Relaxed structures: AlOCl on BiITe

In the stack, the two sheets are strained by up to about 3% to share a cell.

The stack (Al24Bi8Cl24I8O24Te8), relaxed in r2SCAN+rVV10:
96
Lattice="7.7087 0 0 -0.191 17.3402 0 0 0 26.3883" pbc="T T F"
I 5.155 0.007 7.016
I 1.275 2.174 7.015
I 5.106 4.342 7.015
I 1.23 6.51 7.017
I 5.061 8.677 7.017
I 1.183 10.844 7.015
I 5.014 13.013 7.014
I 1.135 15.181 7.016
Bi 3.833 2.169 9.076
Bi -0.043 4.337 9.077
Bi 3.787 6.504 9.079
Bi -0.093 8.673 9.079
Bi 3.737 10.843 9.079
Bi -0.141 13.007 9.082
Bi 3.69 15.171 9.081
Bi -0.189 17.338 9.078
Te 6.373 2.157 10.763
Te 2.497 4.328 10.776
Te 6.338 6.494 10.775
Te 2.46 8.666 10.766
Te 6.283 10.834 10.773
Te 2.404 12.997 10.784
Te 6.24 15.16 10.782
Te 2.359 17.324 10.767
Cl 2.548 0.901 14.394
Cl 7.038 2.342 14.399
Cl 3.811 3.78 14.388
Cl 0.574 5.231 14.382
Cl 5.049 6.673 14.389
Cl 1.822 8.117 14.394
Cl 6.309 9.556 14.388
Cl 3.084 11.007 14.38
Cl 7.563 12.452 14.38
Cl 4.335 13.902 14.381
Cl 1.107 15.344 14.379
Cl 5.584 16.795 14.382
Al 3.709 12.454 16.048
Al 0.48 13.898 16.048
Al 4.962 15.344 16.049
Al 6.404 0.893 16.054
Al 3.178 2.339 16.055
Al 7.66 3.785 16.054
Al 4.43 5.227 16.053
Al 1.202 6.672 16.054
Al 5.682 8.117 16.054
Al 2.455 9.564 16.052
Al 6.937 11.008 16.05
Al 1.732 16.787 16.052
O 0.309 0.169 16.506
O 4.791 1.615 16.507
O 1.565 3.062 16.507
O 6.044 4.506 16.504
O 2.815 5.949 16.506
O 7.296 7.394 16.506
O 4.068 8.84 16.506
O 0.841 10.286 16.504
O 5.323 11.73 16.503
O 2.094 13.176 16.502
O 6.575 14.62 16.504
O 3.347 16.065 16.503
O 2.55 0.891 17.282
O 7.032 2.337 17.284
O 3.805 3.782 17.282
O 0.576 5.227 17.279
O 5.055 6.672 17.282
O 1.828 8.117 17.283
O 6.31 9.562 17.28
O 3.081 11.008 17.278
O 7.563 12.452 17.279
O 4.335 13.897 17.278
O 1.106 15.341 17.278
O 5.587 16.787 17.279
Al 4.164 0.17 17.736
Al 0.937 1.614 17.736
Al 5.419 3.059 17.737
Al 2.19 4.504 17.737
Al 6.67 5.95 17.734
Al 3.441 7.394 17.737
Al 0.215 8.84 17.736
Al 4.695 10.284 17.735
Al 1.468 11.73 17.735
Al 5.949 13.174 17.736
Al 2.721 14.62 17.733
Al 7.201 16.064 17.736
Cl 0.31 0.168 19.399
Cl 4.789 1.615 19.4
Cl 1.561 3.059 19.4
Cl 6.046 4.504 19.397
Cl 2.814 5.95 19.401
Cl 7.298 7.394 19.398
Cl 4.069 8.839 19.4
Cl 0.84 10.285 19.399
Cl 5.319 11.729 19.399
Cl 2.096 13.174 19.397
Cl 6.573 14.62 19.4
Cl 3.348 16.064 19.397
